Relaxed structures from a DFT study of Ni on N's site in free-standing monolayer h-BN

They can include metastable forms and reference structures, such as a clean host or a free molecule. Learned potentials proposed many of the starting structures, and made any amorphous part.

A slab (B81N80Ni, charge +2, net moment 1 μB), relaxed in r2SCAN+rVV10:
162
Lattice="22.4948 0 0 -11.2474 19.4811 0 0 0 16" pbc="T T F"
Ni 0 1.443 7.154
B 1.349 2.222 8.229
B 21.146 2.222 8.231
B 11.248 19.367 8.23
N 2.518 1.442 8.428
N 19.978 1.442 8.43
N -1.258 3.623 8.429
N 1.258 3.623 8.427
N -9.988 18.744 8.428
N 9.988 18.745 8.43
B 0 4.351 8.479
B -8.729 19.47 8.479
B 8.73 19.47 8.482
B 3.775 2.173 8.582
B 18.72 2.173 8.586
N 3.755 3.611 8.62
N 18.74 3.611 8.623
B 2.52 4.347 8.582
B 19.975 4.347 8.584
N 0 5.772 8.617
N 11.248 16.589 8.622
B 9.993 17.29 8.585
B 12.503 17.29 8.584
N -7.498 18.76 8.618
N 7.499 18.76 8.621
B 5.006 0 8.678
B 17.489 0 8.681
N 5.005 1.444 8.672
N 17.49 1.444 8.676
B 6.258 2.167 8.739
B 16.237 2.167 8.743
B 5.009 4.335 8.715
B 17.486 4.335 8.718
N -2.503 5.777 8.674
N 2.503 5.777 8.671
B -1.253 6.5 8.678
B 1.254 6.5 8.677
B 3.756 6.5 8.738
B 18.739 6.5 8.741
N -1.25 7.936 8.742
N 1.25 7.936 8.741
B 8.746 15.143 8.742
B 11.248 15.14 8.717
B 13.749 15.143 8.74
N -8.746 16.589 8.673
N -6.249 16.595 8.742
N 6.25 16.595 8.745
N 8.746 16.589 8.675
B -7.494 17.31 8.678
B 7.495 17.31 8.681
N -4.999 18.76 8.742
N 5 18.76 8.746
B 7.501 0.001 8.776
B 9.999 0 8.816
B 12.496 0 8.817
B 14.995 0.001 8.78
N 7.5 1.444 8.779
N 9.998 1.443 8.821
N 12.497 1.443 8.822
N 14.995 1.444 8.783
B 8.75 2.165 8.808
B 11.248 2.166 8.828
B 13.745 2.165 8.811
N 6.251 3.609 8.754
N 8.749 3.608 8.816
N 11.248 3.608 8.835
N 13.746 3.608 8.819
N 16.244 3.609 8.758
B 7.503 4.332 8.797
B 10 4.329 8.832
B 12.496 4.329 8.834
B 14.993 4.332 8.801
N 5.002 5.774 8.753
N 7.5 5.773 8.811
N 9.998 5.773 8.838
N 12.497 5.773 8.84
N 14.996 5.773 8.815
N 17.494 5.774 8.757
B 6.253 6.496 8.797
B 8.749 6.494 8.832
B 11.248 6.495 8.844
B 13.746 6.494 8.835
B 16.242 6.496 8.801
N -3.75 7.938 8.781
N 3.751 7.938 8.778
N 6.25 7.938 8.815
N 8.749 7.937 8.838
N 11.248 7.937 8.846
N 13.747 7.937 8.84
N 16.246 7.938 8.818
B -5 8.66 8.809
B -2.501 8.659 8.776
B 0 8.66 8.758
B 2.502 8.659 8.775
B 5.001 8.66 8.806
B 7.5 8.66 8.831
B 9.999 8.658 8.843
B 12.496 8.658 8.844
B 14.996 8.66 8.834
N -4.999 10.102 8.821
N -2.499 10.101 8.801
N 0 10.1 8.791
N 2.5 10.101 8.8
N 4.999 10.102 8.819
N 7.499 10.101 8.833
N 9.998 10.101 8.839
N 12.497 10.101 8.84
N 14.997 10.101 8.835
B -6.249 10.822 8.828
B -3.749 10.824 8.815
B -1.249 10.822 8.802
B 1.25 10.823 8.802
B 3.75 10.824 8.814
B 6.25 10.822 8.826
B 8.748 10.821 8.832
B 11.248 10.822 8.833
B 13.748 10.821 8.833
N -6.248 12.265 8.82
N -3.749 12.266 8.818
N -1.249 12.265 8.813
N 1.25 12.265 8.813
N 3.75 12.266 8.818
N 6.249 12.265 8.821
N 8.748 12.265 8.817
N 11.248 12.264 8.814
N 13.747 12.265 8.817
B -7.498 12.985 8.809
B -4.998 12.986 8.815
B -2.5 12.987 8.816
B 0 12.988 8.815
B 2.5 12.987 8.816
B 4.998 12.986 8.816
B 7.498 12.985 8.809
B 9.999 12.982 8.799
B 12.497 12.982 8.799
N -7.498 14.429 8.78
N -4.999 14.431 8.802
N -2.499 14.431 8.813
N 0 14.43 8.817
N 2.5 14.431 8.815
N 5 14.43 8.803
N 7.498 14.429 8.781
N 9.998 14.427 8.756
N 12.497 14.427 8.755
B -6.248 15.149 8.777
B 6.249 15.149 8.778
B -3.749 15.152 8.803
B -1.249 15.151 8.815
B 1.249 15.152 8.816
B 3.75 15.152 8.805
N -3.75 16.596 8.792
N -1.25 16.595 8.814
N 1.25 16.595 8.815
N 3.751 16.596 8.794
B -4.997 17.315 8.759
B -2.5 17.316 8.803
B 0 17.317 8.817
B 2.5 17.316 8.805
B 4.997 17.315 8.762
N -2.499 18.76 8.802
N 0 18.76 8.819
N 2.5 18.76 8.804

A slab (B81N80Ni, charge +1), relaxed in r2SCAN+rVV10:
162
Lattice="22.4948 0 0 -11.2474 19.4811 0 0 0 16" pbc="T T F"
Ni -0.002 1.441 7.114
B 1.351 2.223 8.177
B 21.144 2.223 8.183
B 11.247 19.364 8.184
N 2.518 1.442 8.369
N 19.977 1.442 8.379
N -1.258 3.624 8.375
N 1.258 3.625 8.37
B 0 4.353 8.421
N -9.987 18.744 8.375
N 9.988 18.744 8.38
B -8.728 19.469 8.419
B 8.728 19.47 8.428
B 3.779 2.174 8.514
B 18.717 2.174 8.527
N 3.756 3.612 8.549
B 2.522 4.35 8.516
B 19.973 4.35 8.525
B 9.991 17.287 8.528
B 12.504 17.287 8.525
B 5.009 0 8.609
B 17.486 0 8.62
N 5.006 1.444 8.6
N 17.489 1.444 8.614
N 18.739 3.611 8.563
B 5.012 4.337 8.649
N -2.504 5.777 8.612
N 0 5.773 8.555
N 2.504 5.778 8.605
B -1.254 6.502 8.619
B 1.255 6.503 8.616
N -8.745 16.588 8.61
N 8.746 16.588 8.615
N 11.248 16.587 8.564
B -7.493 17.308 8.614
B 7.493 17.308 8.621
N -7.497 18.759 8.55
N 7.498 18.759 8.56
B 7.503 0.001 8.724
B 14.992 0.001 8.731
N 7.501 1.444 8.723
N 14.995 1.444 8.734
B 6.261 2.169 8.674
B 16.235 2.169 8.688
N 6.252 3.61 8.693
N 16.243 3.609 8.708
B 17.483 4.337 8.664
N 5.002 5.774 8.696
N 17.493 5.774 8.708
B 3.759 6.502 8.681
B 18.737 6.502 8.689
N -3.751 7.938 8.738
N -1.25 7.936 8.692
N 1.251 7.936 8.691
N 3.751 7.938 8.733
B -2.502 8.661 8.737
B 0 8.661 8.717
B 2.503 8.661 8.735
N -7.498 14.428 8.733
N 7.499 14.428 8.738
N 9.998 14.427 8.709
N 12.497 14.427 8.707
B -6.247 15.148 8.731
B 6.248 15.148 8.735
B 8.746 15.14 8.69
B 11.248 15.137 8.664
B 13.749 15.14 8.686
N -6.25 16.595 8.685
N 6.25 16.595 8.69
B -4.996 17.315 8.708
B 4.996 17.315 8.712
N -4.999 18.761 8.681
N 5 18.761 8.689
B 9.999 0.001 8.787
B 12.496 0.001 8.79
N 9.998 1.444 8.792
N 12.497 1.444 8.795
B 8.753 2.167 8.77
B 11.248 2.166 8.808
B 13.743 2.167 8.778
N 8.749 3.609 8.789
N 11.248 3.608 8.83
N 13.746 3.609 8.798
B 7.505 4.333 8.76
B 10 4.331 8.829
B 12.496 4.331 8.833
B 14.991 4.333 8.772
N 7.5 5.773 8.79
N 14.995 5.773 8.8
B 6.255 6.497 8.764
B 8.751 6.495 8.839
B 13.744 6.495 8.844
B 16.241 6.497 8.772
N 6.25 7.937 8.796
N 16.245 7.937 8.8
B 5.003 8.661 8.779
B 7.501 8.659 8.834
B 14.994 8.659 8.836
B 17.492 8.661 8.782
N -4.999 10.101 8.802
N -2.5 10.1 8.778
N 0 10.099 8.769
N 2.5 10.1 8.778
N 5 10.101 8.802
N 7.499 10.101 8.837
N 14.996 10.101 8.835
B -6.25 10.822 8.815
B -3.75 10.823 8.798
B -1.25 10.824 8.79
B 1.251 10.824 8.79
B 3.751 10.823 8.798
B 6.25 10.822 8.817
B 8.749 10.82 8.837
B 11.248 10.82 8.846
B 13.746 10.82 8.836
N -6.249 12.265 8.8
N -3.75 12.265 8.808
N -1.25 12.265 8.817
N 1.25 12.265 8.817
N 3.75 12.265 8.809
N 6.249 12.265 8.803
N 8.749 12.264 8.802
N 11.248 12.264 8.8
N 13.747 12.264 8.799
B -4.999 12.986 8.795
B -2.499 12.987 8.814
B 0 12.987 8.824
B 2.5 12.987 8.815
B 4.999 12.986 8.797
B 7.498 12.983 8.783
B 9.998 12.98 8.774
B 12.497 12.98 8.772
B 14.997 12.983 8.779
N -5 14.43 8.772
N -2.5 14.431 8.812
N 0 14.43 8.83
N 2.5 14.431 8.812
N 5 14.43 8.774
B -3.748 15.151 8.782
B -1.249 15.152 8.819
B 1.25 15.152 8.819
B 3.749 15.151 8.784
N -3.75 16.596 8.759
N -1.25 16.596 8.808
N 1.25 16.596 8.809
N 3.751 16.596 8.761
B -2.498 17.317 8.779
B 0 17.317 8.807
B 2.498 17.317 8.781
N -2.5 18.761 8.766
N 0 18.76 8.8
N 2.5 18.76 8.77
N 9.998 5.773 8.856
N 12.497 5.773 8.859
B 11.248 6.495 8.873
N 8.749 7.937 8.858
N 11.248 7.937 8.886
N 13.747 7.937 8.861
B 9.999 8.658 8.875
B 12.497 8.658 8.875
N 9.998 10.101 8.862
N 12.497 10.101 8.861

A slab (B81N80Ni, net moment 1 μB), relaxed in r2SCAN+rVV10:
162
Lattice="22.4948 0 0 -11.2474 19.4811 0 0 0 16" pbc="T T F"
Ni -0.001 1.435 7.172
B 1.285 2.182 8.322
B 21.211 2.182 8.326
B 11.248 19.44 8.334
N 2.503 1.438 8.549
N -1.247 3.612 8.535
N 1.248 3.612 8.527
N 19.993 1.438 8.551
B -2.499 4.33 8.641
B 0 4.336 8.569
B 2.501 4.331 8.626
N -9.992 18.759 8.561
N 9.993 18.759 8.553
B -8.741 19.477 8.605
B 8.742 19.477 8.596
B 17.496 -0.001 8.742
N 4.998 1.443 8.733
N 17.498 1.442 8.735
B 3.751 2.164 8.65
B 18.745 2.164 8.658
N 3.748 3.607 8.652
N 6.248 3.607 8.741
N 18.747 3.607 8.67
B 4.998 4.329 8.703
B 17.498 4.328 8.73
N -2.498 5.772 8.703
N 0 5.774 8.664
N 2.499 5.772 8.683
N 4.999 5.772 8.713
N 7.498 5.772 8.741
N 17.497 5.771 8.748
B -3.748 6.493 8.739
B -1.249 6.495 8.7
B 1.25 6.495 8.689
B 3.749 6.494 8.707
B 6.249 6.493 8.728
B 8.748 6.494 8.747
N -1.249 7.937 8.734
N 1.25 7.937 8.719
N 3.749 7.937 8.723
N 6.249 7.937 8.729
N 8.748 7.937 8.739
B 0 8.659 8.735
B 2.5 8.659 8.727
B 4.999 8.658 8.73
B 7.499 8.658 8.735
B 9.998 8.658 8.746
N 2.5 10.102 8.739
N 4.999 10.101 8.738
N 7.499 10.101 8.738
N 9.998 10.101 8.744
B 3.749 10.823 8.743
B 6.249 10.823 8.742
B 8.748 10.823 8.743
N 6.249 12.266 8.749
N 8.748 12.266 8.747
B 9.998 12.988 8.749
N 9.998 14.431 8.742
B 8.748 15.152 8.741
B 11.248 15.153 8.729
N -8.748 16.596 8.746
N 8.748 16.596 8.72
N 11.248 16.596 8.678
B -9.997 17.316 8.668
B 7.498 17.316 8.73
B 9.997 17.315 8.656
N -7.498 18.759 8.723
N 7.498 18.759 8.703
B 4.999 0 8.755
B 7.498 0 8.81
B 9.998 0 8.821
B 12.498 0 8.818
B 14.997 0 8.8
N 7.497 1.443 8.795
N 9.998 1.443 8.812
N 12.498 1.443 8.812
N 14.998 1.443 8.798
B 6.248 2.165 8.759
B 8.748 2.165 8.797
B 11.248 2.165 8.806
B 13.748 2.165 8.802
B 16.248 2.164 8.768
N 8.748 3.608 8.778
N 11.248 3.608 8.791
N 13.748 3.608 8.792
N 16.248 3.607 8.763
B 7.498 4.329 8.754
B 9.998 4.329 8.777
B 12.498 4.329 8.786
B 14.998 4.329 8.778
N 9.998 5.772 8.762
N 12.498 5.772 8.773
N 14.998 5.772 8.774
B 11.248 6.494 8.763
B 13.748 6.493 8.773
B 16.247 6.493 8.767
N -3.748 7.936 8.76
N 11.248 7.937 8.756
N 13.747 7.937 8.771
N 16.247 7.936 8.775
B -4.998 8.658 8.775
B -2.499 8.658 8.757
B 12.498 8.658 8.763
B 14.997 8.658 8.777
N -4.999 10.101 8.787
N -2.499 10.101 8.774
N 0 10.102 8.753
N 12.497 10.101 8.763
N 14.997 10.101 8.782
B -6.248 10.823 8.791
B -3.749 10.823 8.789
B -1.25 10.823 8.772
B 1.25 10.823 8.753
B 11.248 10.823 8.754
B 13.747 10.823 8.776
N -6.249 12.266 8.802
N -3.749 12.266 8.803
N -1.25 12.266 8.788
N 1.25 12.266 8.768
N 3.749 12.266 8.753
N 11.248 12.266 8.755
N 13.747 12.266 8.781
B -7.498 12.988 8.795
B -4.999 12.988 8.81
B -2.499 12.988 8.803
B 0 12.988 8.785
B 2.5 12.988 8.768
B 4.999 12.987 8.757
B 7.499 12.987 8.751
B 12.497 12.988 8.766
N -7.499 14.431 8.799
N -4.999 14.431 8.82
N -2.5 14.431 8.815
N 0 14.431 8.799
N 2.5 14.431 8.783
N 4.999 14.43 8.769
N 7.499 14.431 8.755
N 12.497 14.432 8.758
B -8.748 15.153 8.771
B -6.249 15.152 8.81
B -3.749 15.152 8.822
B -1.25 15.152 8.812
B 1.25 15.152 8.798
B 3.749 15.152 8.782
B 6.249 15.152 8.764
N -6.249 16.596 8.805
N -3.75 16.595 8.828
N -1.25 16.595 8.822
N 1.25 16.595 8.81
N 3.749 16.595 8.795
N 6.249 16.595 8.765
B -7.498 17.316 8.76
B -4.999 17.317 8.814
B -2.5 17.317 8.827
B 0 17.317 8.819
B 2.5 17.317 8.807
B 4.999 17.316 8.782
N -4.999 18.76 8.803
N -2.5 18.76 8.825
N 0 18.76 8.823
N 2.5 18.76 8.814
N 5 18.76 8.784

A slab (B81N80Ni, charge +1), relaxed in HSE06:
162
Lattice="22.4557 0 0 -11.2278 19.4472 0 0 0 16" pbc="T T F"
Ni 0 1.442 7.126
B 1.34 2.214 8.226
B 21.115 2.215 8.226
B 11.228 19.34 8.224
N 2.51 1.441 8.411
N 19.946 1.441 8.41
N -1.255 3.615 8.41
N 1.255 3.614 8.41
N -9.972 18.714 8.409
N 9.973 18.714 8.408
B 0 4.343 8.459
B -8.714 19.437 8.46
B 8.714 19.437 8.458
B 3.768 2.17 8.568
B 18.687 2.17 8.566
N 3.747 3.604 8.608
N 18.708 3.604 8.606
B 2.515 4.34 8.567
B 19.94 4.34 8.566
N 0 5.761 8.594
N 11.228 16.56 8.604
B 9.975 17.26 8.563
B 12.481 17.26 8.565
N -7.486 18.728 8.595
N 7.486 18.728 8.592
B 4.999 0 8.661
B 17.457 0 8.658
N 4.995 1.442 8.658
N 17.461 1.442 8.654
B 6.247 2.164 8.734
B 16.208 2.164 8.731
B 5.001 4.328 8.709
B 17.454 4.328 8.708
N -2.498 5.765 8.656
N 2.499 5.765 8.655
B -1.252 6.49 8.66
B 1.252 6.49 8.659
B 3.751 6.489 8.732
B 18.705 6.489 8.733
N -1.248 7.921 8.73
N 1.248 7.921 8.729
B 0 8.646 8.75
N 9.981 14.403 8.748
N 12.475 14.403 8.75
B 8.731 15.115 8.728
B 11.228 15.113 8.705
B 13.725 15.115 8.731
N -8.732 16.561 8.655
N -6.24 16.567 8.731
N 6.24 16.567 8.727
N 8.732 16.561 8.652
B -7.481 17.279 8.66
B 4.988 17.285 8.748
B 7.481 17.279 8.657
N -4.992 18.729 8.732
N 4.992 18.729 8.728
B 7.489 0.001 8.774
B 9.981 0.001 8.824
B 12.475 0.001 8.824
B 14.967 0.001 8.772
N 7.486 1.442 8.779
N 9.98 1.441 8.832
N 12.475 1.441 8.832
N 14.97 1.442 8.777
B 8.736 2.163 8.817
B 11.228 2.162 8.842
B 13.72 2.163 8.816
N 6.239 3.603 8.753
N 8.733 3.602 8.83
N 13.723 3.602 8.829
N 16.216 3.603 8.751
B 7.491 4.325 8.806
B 14.965 4.325 8.806
N 4.992 5.763 8.751
N 7.486 5.763 8.826
N 14.97 5.763 8.827
N 17.464 5.763 8.752
B 6.243 6.485 8.805
B 16.213 6.485 8.807
N -3.744 7.923 8.779
N 3.744 7.923 8.776
N 6.239 7.923 8.827
N 16.217 7.923 8.831
B -4.993 8.645 8.817
B -2.497 8.645 8.773
B 2.498 8.645 8.771
B 4.994 8.645 8.814
B 7.487 8.644 8.85
N -4.991 10.083 8.833
N -2.495 10.082 8.806
N 0 10.081 8.791
N 2.495 10.082 8.803
N 4.991 10.083 8.829
B -6.239 10.803 8.843
B -3.744 10.804 8.825
B -1.248 10.804 8.807
B 1.248 10.804 8.806
B 3.744 10.804 8.821
B 6.239 10.803 8.838
B 8.734 10.802 8.849
N -6.238 12.244 8.833
N -3.743 12.244 8.829
N -1.248 12.244 8.823
N 1.248 12.244 8.821
N 3.743 12.244 8.826
N 6.238 12.244 8.828
N 8.733 12.244 8.826
N 11.228 12.243 8.824
N 13.723 12.244 8.829
B -7.485 12.961 8.816
B -4.99 12.964 8.825
B -2.495 12.965 8.826
B 0 12.965 8.825
B 2.495 12.965 8.824
B 4.991 12.964 8.821
B 7.485 12.961 8.812
B 9.98 12.959 8.803
B 12.476 12.959 8.805
N -7.486 14.404 8.778
N -4.991 14.406 8.806
N -2.496 14.406 8.823
N 0 14.405 8.828
N 2.496 14.406 8.821
N 4.992 14.406 8.802
N 7.486 14.404 8.774
B -6.237 15.122 8.773
B -3.742 15.125 8.808
B -1.247 15.126 8.826
B 1.248 15.126 8.825
B 3.742 15.125 8.805
B 6.237 15.122 8.769
N -3.744 16.567 8.792
N -1.248 16.567 8.823
N 1.248 16.567 8.822
N 3.745 16.567 8.79
B -4.988 17.285 8.752
B -2.494 17.287 8.808
B 0 17.287 8.826
B 2.494 17.287 8.807
N -2.496 18.728 8.806
N 0 18.728 8.829
N 2.496 18.728 8.805
N 11.228 3.602 8.854
B 9.982 4.323 8.852
B 12.474 4.323 8.852
N 9.981 5.763 8.863
N 12.475 5.763 8.864
B 8.735 6.484 8.853
B 11.228 6.483 8.87
B 13.721 6.484 8.855
N 8.733 7.923 8.862
N 11.228 7.923 8.874
N 13.723 7.923 8.864
B 9.981 8.643 8.869
B 12.475 8.643 8.87
B 14.968 8.644 8.853
N 7.486 10.083 8.85
N 9.981 10.083 8.861
N 12.475 10.083 8.863
N 14.97 10.083 8.855
B 11.228 10.801 8.853
B 13.722 10.802 8.852

A slab (B81N80Ni, net moment 1 μB), relaxed in HSE06:
162
Lattice="22.4557 0 0 -11.2278 19.4472 0 0 0 16" pbc="T T F"
Ni 0.001 1.441 7.117
B 1.274 2.177 8.297
B 21.183 2.176 8.296
B 11.228 19.417 8.297
N 2.495 1.437 8.51
N 19.961 1.437 8.506
N -1.244 3.603 8.513
N 1.244 3.603 8.514
N -9.977 18.729 8.512
N 9.977 18.729 8.51
B 3.741 2.16 8.63
B 18.714 2.16 8.624
B -2.493 4.321 8.635
B 0 4.328 8.563
B 2.494 4.321 8.637
B -9.98 17.288 8.634
B 9.98 17.288 8.633
B -8.727 19.444 8.556
B 8.728 19.444 8.553
B 4.99 0 8.714
B 17.466 0 8.709
N 4.988 1.44 8.706
N 17.468 1.44 8.699
N 3.741 3.6 8.658
N 18.715 3.6 8.653
B 4.988 4.32 8.737
B 17.468 4.32 8.733
N -2.493 5.759 8.723
N 0 5.762 8.685
N 2.493 5.76 8.723
B -1.247 6.482 8.737
B 1.247 6.482 8.736
B 11.228 15.128 8.741
N -8.734 16.569 8.715
N 8.734 16.569 8.714
N 11.228 16.569 8.661
B -7.485 17.287 8.719
B 7.485 17.287 8.718
N -7.485 18.727 8.67
N 7.485 18.727 8.666
B 7.484 0 8.793
B 9.98 0 8.828
B 12.476 0 8.827
B 14.971 0 8.79
N 7.483 1.44 8.791
N 9.98 1.44 8.827
N 12.476 1.441 8.825
N 14.972 1.44 8.786
B 6.235 2.16 8.757
B 8.732 2.16 8.815
B 11.228 2.161 8.832
B 13.724 2.16 8.812
B 16.22 2.16 8.75
N 6.236 3.601 8.768
N 8.732 3.601 8.825
N 11.228 3.601 8.842
N 13.724 3.601 8.822
N 16.22 3.601 8.763
B 7.484 4.321 8.809
B 9.98 4.321 8.843
B 12.476 4.321 8.842
B 14.972 4.321 8.806
N 4.989 5.76 8.778
N 7.484 5.761 8.828
N 14.972 5.761 8.829
N 17.467 5.76 8.778
B -3.741 6.48 8.778
B 3.741 6.48 8.776
B 6.236 6.481 8.819
B 16.22 6.481 8.822
N -3.742 7.921 8.826
N -1.247 7.921 8.803
N 1.247 7.921 8.801
N 3.742 7.921 8.821
N 6.237 7.922 8.845
B -2.495 8.642 8.833
B 0 8.642 8.823
B 2.495 8.642 8.829
B 4.989 8.642 8.844
N 8.733 12.246 8.843
N 11.228 12.246 8.837
N 13.723 12.246 8.847
B -7.486 12.966 8.842
B 7.486 12.966 8.838
B 9.981 12.967 8.821
B 12.475 12.967 8.823
N -7.486 14.407 8.812
N -4.991 14.406 8.844
N 4.991 14.406 8.843
N 7.486 14.407 8.809
N 9.981 14.408 8.778
N 12.475 14.408 8.779
B -8.733 15.128 8.77
B -6.238 15.126 8.812
B -3.743 15.126 8.846
B 3.743 15.126 8.846
B 6.238 15.126 8.81
B 8.734 15.128 8.768
N -6.239 16.567 8.777
N -3.743 16.566 8.825
N 3.744 16.566 8.826
N 6.239 16.567 8.776
B -4.991 17.287 8.79
B -2.495 17.286 8.832
B 0 17.286 8.847
B 2.496 17.286 8.832
B 4.991 17.287 8.789
N -4.991 18.727 8.768
N -2.496 18.727 8.82
N 0 18.727 8.836
N 2.496 18.727 8.819
N 4.991 18.727 8.765
N 9.98 5.762 8.857
N 12.476 5.762 8.858
B 8.732 6.482 8.853
B 11.228 6.482 8.866
B 13.724 6.482 8.855
N 8.732 7.923 8.865
N 11.228 7.923 8.875
N 13.723 7.922 8.87
N 16.219 7.922 8.851
B -4.989 8.642 8.851
B 7.485 8.643 8.861
B 9.98 8.643 8.872
B 12.476 8.643 8.875
B 14.971 8.643 8.867
N -4.99 10.083 8.87
N -2.495 10.082 8.865
N 0 10.082 8.861
N 2.495 10.082 8.861
N 4.99 10.083 8.863
N 7.485 10.084 8.866
N 9.98 10.084 8.868
N 12.475 10.084 8.871
N 14.971 10.084 8.873
B -6.238 10.804 8.871
B -3.742 10.803 8.873
B -1.247 10.803 8.872
B 1.248 10.803 8.87
B 3.743 10.803 8.867
B 6.238 10.804 8.864
B 8.733 10.805 8.861
B 11.228 10.805 8.861
B 13.723 10.805 8.866
N -6.238 12.245 8.863
N -3.743 12.244 8.877
N -1.248 12.244 8.883
N 1.248 12.244 8.882
N 3.743 12.244 8.873
N 6.238 12.245 8.858
B -4.99 12.965 8.863
B -2.495 12.964 8.878
B 0 12.964 8.882
B 2.495 12.964 8.876
B 4.991 12.965 8.859
N -2.495 14.405 8.868
N 0 14.405 8.876
N 2.496 14.405 8.868
B -1.248 15.125 8.866
B 1.248 15.125 8.866
N -1.248 16.566 8.851
N 1.248 16.566 8.852

A slab (B81N80Ni, charge -1), relaxed in r2SCAN+rVV10:
162
Lattice="22.4948 0 0 -11.2474 19.4811 0 0 0 16" pbc="T T F"
Ni 0.002 1.442 7.077
B 0 0.051 8.357
B -1.206 2.139 8.353
B 1.207 2.139 8.356
B 2.497 0.002 8.644
B 19.999 0.002 8.641
N 2.487 1.434 8.593
N 20.008 1.434 8.588
N -1.235 3.601 8.588
N 1.236 3.601 8.593
B 0 4.326 8.642
N -9.996 18.775 8.592
N 9.996 18.775 8.592
B 3.723 2.154 8.683
B 18.773 2.154 8.674
N 3.741 3.603 8.691
N 18.755 3.603 8.678
B -2.477 4.311 8.674
B 2.477 4.311 8.684
B 4.983 4.32 8.747
B 17.512 4.32 8.731
N 0 5.776 8.747
B 11.248 15.17 8.742
N 11.248 16.605 8.688
B -10.002 17.345 8.681
B 10.002 17.345 8.682
N -7.494 18.758 8.748
N 7.495 18.758 8.746
B 4.993 -0.001 8.781
B 7.494 -0.001 8.845
B 15.001 -0.001 8.84
B 17.503 -0.001 8.776
N 4.991 1.44 8.761
N 7.494 1.442 8.824
N 9.997 1.443 8.844
N 12.499 1.443 8.841
N 15.001 1.442 8.815
N 17.505 1.44 8.752
B 6.235 2.16 8.787
B 8.742 2.162 8.825
B 11.248 2.163 8.831
B 13.753 2.162 8.817
B 16.26 2.16 8.776
N 6.243 3.605 8.774
N 8.745 3.606 8.805
N 11.248 3.607 8.808
N 13.75 3.606 8.796
N 16.252 3.605 8.76
B 7.49 4.325 8.789
B 9.995 4.327 8.8
B 12.5 4.327 8.795
B 15.005 4.325 8.776
N -2.493 5.766 8.752
N 2.493 5.766 8.765
N 4.994 5.768 8.779
N 7.495 5.77 8.789
N 9.997 5.771 8.788
N 12.498 5.771 8.782
N 15 5.77 8.774
N 17.502 5.768 8.76
B -3.738 6.484 8.776
B -1.245 6.488 8.777
B 1.246 6.488 8.784
B 3.738 6.484 8.794
B 6.24 6.488 8.795
B 8.744 6.491 8.79
B 11.248 6.492 8.782
B 13.751 6.491 8.779
B 16.255 6.488 8.777
N -3.746 7.934 8.816
N -1.249 7.938 8.833
N 1.249 7.938 8.842
N 3.746 7.933 8.837
N 6.246 7.935 8.818
N 8.747 7.936 8.795
N 11.248 7.937 8.78
N 13.748 7.936 8.783
N 16.249 7.935 8.797
B -4.994 8.654 8.818
B -2.496 8.655 8.841
B 4.994 8.654 8.841
B 7.495 8.657 8.813
B 9.997 8.659 8.788
B 12.498 8.659 8.782
B 15 8.657 8.796
N -4.998 10.1 8.841
N 7.498 10.102 8.827
N 9.998 10.103 8.793
N 12.498 10.103 8.785
N 14.998 10.102 8.808
B -6.247 10.824 8.831
B 8.747 10.826 8.811
B 11.248 10.828 8.787
B 13.748 10.826 8.797
N -6.249 12.267 8.842
N 8.749 12.269 8.814
N 11.248 12.27 8.784
N 13.747 12.269 8.801
B -7.499 12.993 8.821
B 7.5 12.994 8.837
B 9.998 12.997 8.791
B 12.497 12.997 8.784
N -7.499 14.435 8.819
N 7.5 14.435 8.833
N 9.998 14.437 8.774
N 12.497 14.437 8.768
B -8.751 15.166 8.782
B -6.25 15.156 8.842
B 8.751 15.166 8.79
N -8.749 16.604 8.758
N -6.247 16.595 8.832
N 6.247 16.595 8.839
N 8.75 16.604 8.762
B -7.5 17.323 8.779
B 7.501 17.323 8.782
N -4.998 18.758 8.834
N 4.998 18.758 8.831
B 9.997 0 8.868
B 12.499 0 8.866
B 0 8.655 8.856
B 2.497 8.655 8.858
N -2.499 10.101 8.872
N 0 10.102 8.891
N 2.499 10.101 8.889
N 4.998 10.1 8.865
B -3.748 10.822 8.866
B -1.249 10.821 8.893
B 1.25 10.821 8.902
B 3.748 10.822 8.887
B 6.248 10.823 8.852
N -3.749 12.266 8.883
N -1.249 12.266 8.91
N 1.25 12.266 8.919
N 3.749 12.266 8.903
N 6.249 12.267 8.863
B -4.999 12.989 8.866
B -2.499 12.987 8.901
B 0 12.987 8.919
B 2.5 12.987 8.915
B 5 12.989 8.886
N -4.998 14.431 8.871
N -2.499 14.43 8.907
N 0 14.43 8.923
N 2.499 14.43 8.918
N 4.999 14.431 8.887
B -3.75 15.153 8.889
B -1.25 15.152 8.914
B 1.25 15.152 8.919
B 3.75 15.153 8.9
B 6.25 15.156 8.854
N -3.748 16.594 8.884
N -1.249 16.595 8.908
N 1.25 16.595 8.91
N 3.749 16.595 8.889
B -5.001 17.318 8.851
B -2.5 17.317 8.89
B 0 17.317 8.902
B 2.501 17.317 8.892
B 5.001 17.318 8.854
N -2.499 18.759 8.874
N 0 18.759 8.884
N 2.5 18.759 8.872
